Relaxed surfaces of Sc4AsS4 (I4/m)

Miller indices refer to the conventional cell with roughly a = 8.4 Å, c = 5.2 Å. A slab's termination, or an adsorbate's site, needn't be the most stable one. Unless it was free, the lattice is the bulk crystal's, which may come from another functional.

A (001) slab (3 As, 12 S and 12 Sc atoms), relaxed in RPBE:
27
Lattice="8.4573 0 0 0 8.4573 0 0 0 20.1812" pbc="T T F"
As 0 0 6.999
S 5.1 1.546 7.423
S 1.546 3.357 7.423
S 6.912 5.1 7.423
S 3.357 6.912 7.423
Sc 2.504 0.883 7.58
Sc 7.574 2.504 7.58
Sc 0.883 5.953 7.58
Sc 5.953 7.574 7.58
S 2.547 0.859 10.091
Sc 5.055 1.736 10.091
S 7.598 2.547 10.091
Sc 1.736 3.403 10.091
As 4.229 4.229 10.091
Sc 6.722 5.055 10.091
S 0.859 5.91 10.091
Sc 3.403 6.722 10.091
S 5.91 7.598 10.091
Sc 2.504 0.883 12.601
Sc 7.574 2.504 12.601
Sc 0.883 5.953 12.601
Sc 5.953 7.574 12.601
S 5.1 1.546 12.758
S 1.546 3.357 12.758
S 6.912 5.1 12.758
S 3.357 6.912 12.758
As 0 0 13.182

A (001) slab with H added as an adsorbate (3 As, 1 H, 12 S and 12 Sc atoms), relaxed in RPBE with the first 18 atoms held:
28
Lattice="8.4573 0 0 0 8.4573 0 0 0 20.1812" pbc="T T F"
As 0 0 5.749
S 5.1 1.546 6.173
S 1.546 3.357 6.173
S 6.912 5.1 6.173
S 3.357 6.912 6.173
Sc 2.504 0.883 6.33
Sc 7.574 2.504 6.33
Sc 0.883 5.953 6.33
Sc 5.953 7.574 6.33
S 2.547 0.859 8.841
Sc 5.055 1.736 8.841
S 7.598 2.547 8.841
Sc 1.736 3.403 8.841
As 4.229 4.229 8.841
Sc 6.722 5.055 8.841
S 0.859 5.91 8.841
Sc 3.403 6.722 8.841
S 5.91 7.598 8.841
Sc 2.618 0.933 11.317
Sc 7.527 2.618 11.318
Sc 0.933 5.842 11.318
Sc 5.842 7.527 11.318
S 5.117 1.547 11.545
S 1.547 3.343 11.545
S 6.912 5.116 11.546
S 3.343 6.912 11.547
As 0.002 0.001 11.96
H 8.453 0 13.499

A (001) slab with H added as an adsorbate (3 As, 1 H, 12 S and 12 Sc atoms), relaxed in RPBE with the first 18 atoms held:
28
Lattice="8.4573 0 0 0 8.4573 0 0 0 20.1812" pbc="T T F"
As 0 0 5.749
S 5.1 1.546 6.173
S 1.546 3.357 6.173
S 6.912 5.1 6.173
S 3.357 6.912 6.173
Sc 2.504 0.883 6.33
Sc 7.574 2.504 6.33
Sc 0.883 5.953 6.33
Sc 5.953 7.574 6.33
S 2.547 0.859 8.841
Sc 5.055 1.736 8.841
S 7.598 2.547 8.841
Sc 1.736 3.403 8.841
As 4.229 4.229 8.841
Sc 6.722 5.055 8.841
S 0.859 5.91 8.841
Sc 3.403 6.722 8.841
S 5.91 7.598 8.841
S 5.159 1.555 11.449
Sc 7.579 2.491 11.382
Sc 0.872 5.987 11.381
Sc 5.943 7.568 11.379
S 1.515 3.398 11.469
S 6.907 5.099 11.488
S 3.35 6.901 11.468
Sc 2.538 0.917 11.766
As 8.407 8.444 11.951
H 2.818 1.037 13.559

A (001) slab with N added as an adsorbate (3 As, 1 N, 12 S and 12 Sc atoms), relaxed in RPBE with the first 18 atoms held:
28
Lattice="8.4573 0 0 0 8.4573 0 0 0 20.1812" pbc="T T F"
As 0 0 5.749
S 5.1 1.546 6.173
S 1.546 3.357 6.173
S 6.912 5.1 6.173
S 3.357 6.912 6.173
Sc 2.504 0.883 6.33
Sc 7.574 2.504 6.33
Sc 0.883 5.953 6.33
Sc 5.953 7.574 6.33
S 2.547 0.859 8.841
Sc 5.055 1.736 8.841
S 7.598 2.547 8.841
Sc 1.736 3.403 8.841
As 4.229 4.229 8.841
Sc 6.722 5.055 8.841
S 0.859 5.91 8.841
Sc 3.403 6.722 8.841
S 5.91 7.598 8.841
Sc 2.685 0.954 11.376
Sc 7.568 2.624 11.357
S 6.742 4.956 11.37
S 5.199 1.52 11.504
S 1.555 3.405 11.499
Sc 0.773 6.025 11.511
S 3.333 6.948 11.481
Sc 6.151 7.543 11.522
As 0.275 0.481 12.434
N 7.915 7.225 12.422

A (001) slab with N added as an adsorbate (3 As, 1 N, 12 S and 12 Sc atoms), relaxed in RPBE with the first 18 atoms held:
28
Lattice="8.4573 0 0 0 8.4573 0 0 0 20.1812" pbc="T T F"
As 0 0 5.749
S 5.1 1.546 6.173
S 1.546 3.357 6.173
S 6.912 5.1 6.173
S 3.357 6.912 6.173
Sc 2.504 0.883 6.33
Sc 7.574 2.504 6.33
Sc 0.883 5.953 6.33
Sc 5.953 7.574 6.33
S 2.547 0.859 8.841
Sc 5.055 1.736 8.841
S 7.598 2.547 8.841
Sc 1.736 3.403 8.841
As 4.229 4.229 8.841
Sc 6.722 5.055 8.841
S 0.859 5.91 8.841
Sc 3.403 6.722 8.841
S 5.91 7.598 8.841
N 2.976 7.084 10.892
Sc 2.587 0.645 11.431
Sc 7.635 2.508 11.358
Sc 1.154 6.016 11.419
Sc 6.053 7.521 11.424
S 5.152 1.489 11.464
S 1.592 3.317 11.47
S 7.044 5.106 11.477
As 0.011 8.442 12.045
S 3.542 6.939 12.552

A (001) slab (3 As, 12 S and 12 Sc atoms), relaxed in RPBE with the first 18 atoms held:
27
Lattice="8.4573 0 0 0 8.4573 0 0 0 20.1812" pbc="T T F"
As 0 0 5.749
S 5.1 1.546 6.173
S 1.546 3.357 6.173
S 6.912 5.1 6.173
S 3.357 6.912 6.173
Sc 2.504 0.883 6.33
Sc 7.574 2.504 6.33
Sc 0.883 5.953 6.33
Sc 5.953 7.574 6.33
S 2.547 0.859 8.841
Sc 5.055 1.736 8.841
S 7.598 2.547 8.841
Sc 1.736 3.403 8.841
As 4.229 4.229 8.841
Sc 6.722 5.055 8.841
S 0.859 5.91 8.841
Sc 3.403 6.722 8.841
S 5.91 7.598 8.841
Sc 2.502 0.884 11.353
Sc 7.572 2.503 11.353
Sc 0.884 5.954 11.353
Sc 5.953 7.573 11.353
S 5.097 1.543 11.51
S 1.542 3.359 11.512
S 6.914 5.099 11.511
S 3.357 6.914 11.512
As 8.456 0 11.93

A (001) slab with OH added as an adsorbate (3 As, 1 H, 1 O, 12 S and 12 Sc atoms), relaxed in RPBE with the first 18 atoms held:
29
Lattice="8.4573 0 0 0 8.4573 0 0 0 20.1812" pbc="T T F"
As 0 0 5.749
S 5.1 1.546 6.173
S 1.546 3.357 6.173
S 6.912 5.1 6.173
S 3.357 6.912 6.173
Sc 2.504 0.883 6.33
Sc 7.574 2.504 6.33
Sc 0.883 5.953 6.33
Sc 5.953 7.574 6.33
S 2.547 0.859 8.841
Sc 5.055 1.736 8.841
S 7.598 2.547 8.841
Sc 1.736 3.403 8.841
As 4.229 4.229 8.841
Sc 6.722 5.055 8.841
S 0.859 5.91 8.841
Sc 3.403 6.722 8.841
S 5.91 7.598 8.841
Sc 2.495 0.875 11.373
Sc 7.568 2.514 11.368
S 1.56 3.296 11.443
Sc 5.999 7.582 11.372
S 5.101 1.547 11.492
S 6.92 5.109 11.478
S 3.404 6.942 11.476
As 8.446 0.061 11.964
Sc 0.943 5.902 11.996
O 1.043 5.684 13.853
H 0.892 6.159 14.679

A (101) slab (3 As, 12 S and 12 Sc atoms), relaxed in r2SCAN:
27
Lattice="6.4568 0 0 1.0547 6.37 0 0 0 27.2729" pbc="T T F"
S 4.516 5.717 7.49
Sc 6.528 4.478 8.183
S 2.161 2.975 8.341
Sc 4.167 1.305 8.867
As 0.091 0.152 9.057
Sc 3.234 4.938 9.583
S 5.32 3.361 10.047
Sc 1.079 2.057 10.561
S 3.179 0.585 11.009
S 2.238 4.004 11.857
Sc 4.356 2.571 12.374
S 6.524 1.165 12.771
Sc 3.237 5.985 13.212
As 5.402 4.581 13.636
Sc 1.11 3.178 14.061
S 3.226 1.627 14.502
Sc 5.393 0.222 14.899
S 2.109 5.158 15.416
S 6.57 2.208 16.264
Sc 2.214 0.735 16.712
S 5.484 5.801 17.226
Sc 1.113 4.224 17.69
As 3.202 2.64 18.216
Sc 5.582 1.488 18.406
S 2.186 6.187 18.932
Sc 4.276 4.684 19.09
S 6.288 3.445 19.783

A (112) slab (5 As, 20 S and 20 Sc atoms), relaxed in r2SCAN:
45
Lattice="6.4568 0 0 0 11.8118 0 0 0 27.254" pbc="T T F"
S 3.668 10.613 7.514
Sc 4.571 1.041 8.189
S 5.385 3.34 8.344
As 0.437 0.098 8.477
Sc 5.65 9.71 8.66
S 1.202 8.339 9.331
Sc 0.995 2.504 9.487
Sc 2.361 10.587 9.739
S 2.209 4.713 9.803
S 3.198 1.242 10.278
Sc 3.14 6.993 10.459
Sc 4.337 3.618 10.695
S 4.359 9.34 10.764
As 5.412 5.933 11.113
S 0.038 2.408 11.746
Sc 0.025 8.227 11.719
Sc 1.091 4.777 12.181
S 1.201 10.599 12.175
Sc 2.197 1.143 12.733
S 2.152 7.109 12.71
S 3.217 3.479 13.116
Sc 3.316 9.443 13.18
As 4.347 0 13.627
Sc 5.379 2.368 14.075
S 5.477 8.333 14.138
S 0.086 4.702 14.544
Sc 0.041 10.669 14.521
S 1.037 1.213 15.079
Sc 1.147 7.034 15.073
Sc 2.213 3.585 15.535
S 2.199 9.404 15.508
As 3.282 5.879 16.141
S 4.336 2.472 16.49
Sc 4.357 8.193 16.559
Sc 5.554 4.819 16.795
S 5.497 10.569 16.976
Sc 6.333 1.225 17.515
S 0.029 7.099 17.451
Sc 1.243 9.308 17.767
S 1.036 3.473 17.923
Sc 3.044 2.102 18.594
As 1.801 11.714 18.777
S 3.31 8.472 18.91
Sc 4.124 10.771 19.065
S 5.027 1.199 19.74
